Relaxed crystal structures

As4Se3S3 (Pmc21), relaxed in HSE06+D3:
{"group": "Pmc2_1", "cell": {"a": 3.579, "b": 10.851, "c": 10.988}, "sites": [["As", "2a", 0, 0.0858, 0], ["As", "2a", 0, 0.2968, 0.3149], ["As", "2b", 0.5, 0.2087, 0.5953], ["As", "2b", 0.5, 0.4221, 0.9055], ["Se", "2a", 0, 0.0542, 0.672], ["Se", "2a", 0, 0.3821, 0.5142], ["Se", "2b", 0.5, 0.1239, 0.3955], ["S", "2a", 0, 0.3095, 0.8235], ["S", "2b", 0.5, 0.1985, 0.0808], ["S", "2b", 0.5, 0.4423, 0.2462]]}

As4Te3S3 (Pmc21), relaxed in HSE06+D3:
{"group": "Pmc2_1", "cell": {"a": 3.725, "b": 10.962, "c": 11.413}, "sites": [["As", "2a", 0, 0.0997, 0], ["As", "2a", 0, 0.3065, 0.314], ["As", "2b", 0.5, 0.2135, 0.6056], ["As", "2b", 0.5, 0.4163, 0.8997], ["Te", "2a", 0, 0.0472, 0.6833], ["Te", "2a", 0, 0.399, 0.5235], ["Te", "2b", 0.5, 0.1233, 0.3951], ["S", "2a", 0, 0.3074, 0.8247], ["S", "2b", 0.5, 0.2078, 0.0755], ["S", "2b", 0.5, 0.4482, 0.247]]}

Sb4Te3S3 (Pmc21), relaxed in HSE06+D3:
{"group": "Pmc2_1", "cell": {"a": 3.994, "b": 11.433, "c": 11.547}, "sites": [["Sb", "2a", 0, 0.109, 0], ["Sb", "2a", 0, 0.3035, 0.3267], ["Sb", "2b", 0.5, 0.205, 0.648], ["Sb", "2b", 0.5, 0.4207, 0.9486], ["Te", "2a", 0, 0.0335, 0.7108], ["Te", "2a", 0, 0.3946, 0.5509], ["Te", "2b", 0.5, 0.1212, 0.4206], ["S", "2a", 0, 0.3081, 0.8581], ["S", "2b", 0.5, 0.2054, 0.0988], ["S", "2b", 0.5, 0.4517, 0.2711]]}

Sb4Te3Se3 (Pmc21), relaxed in HSE06+D3:
{"group": "Pmc2_1", "cell": {"a": 4.046, "b": 11.726, "c": 12.057}, "sites": [["Sb", "2a", 0, 0.0627, 0], ["Sb", "2a", 0, 0.2859, 0.3342], ["Sb", "2b", 0.5, 0.2155, 0.6194], ["Sb", "2b", 0.5, 0.4205, 0.9615], ["Se", "2a", 0, 0.0662, 0.683], ["Se", "2a", 0, 0.3785, 0.5295], ["Se", "2b", 0.5, 0.1229, 0.425], ["Te", "2a", 0, 0.2959, 0.8481], ["Te", "2b", 0.5, 0.1875, 0.1144], ["Te", "2b", 0.5, 0.4495, 0.2593]]}

Sb4Te3S3 (Pmc21), relaxed in HSE06+D3:
{"group": "Pmc2_1", "cell": {"a": 3.991, "b": 11.55, "c": 12.043}, "sites": [["Sb", "2a", 0, 0.0496, 0], ["Sb", "2a", 0, 0.28, 0.3343], ["Sb", "2b", 0.5, 0.2267, 0.6105], ["Sb", "2b", 0.5, 0.4206, 0.9568], ["S", "2a", 0, 0.0832, 0.6657], ["S", "2a", 0, 0.3736, 0.5176], ["S", "2b", 0.5, 0.1336, 0.4286], ["Te", "2a", 0, 0.2909, 0.8471], ["Te", "2b", 0.5, 0.1768, 0.1144], ["Te", "2b", 0.5, 0.4473, 0.2568]]}
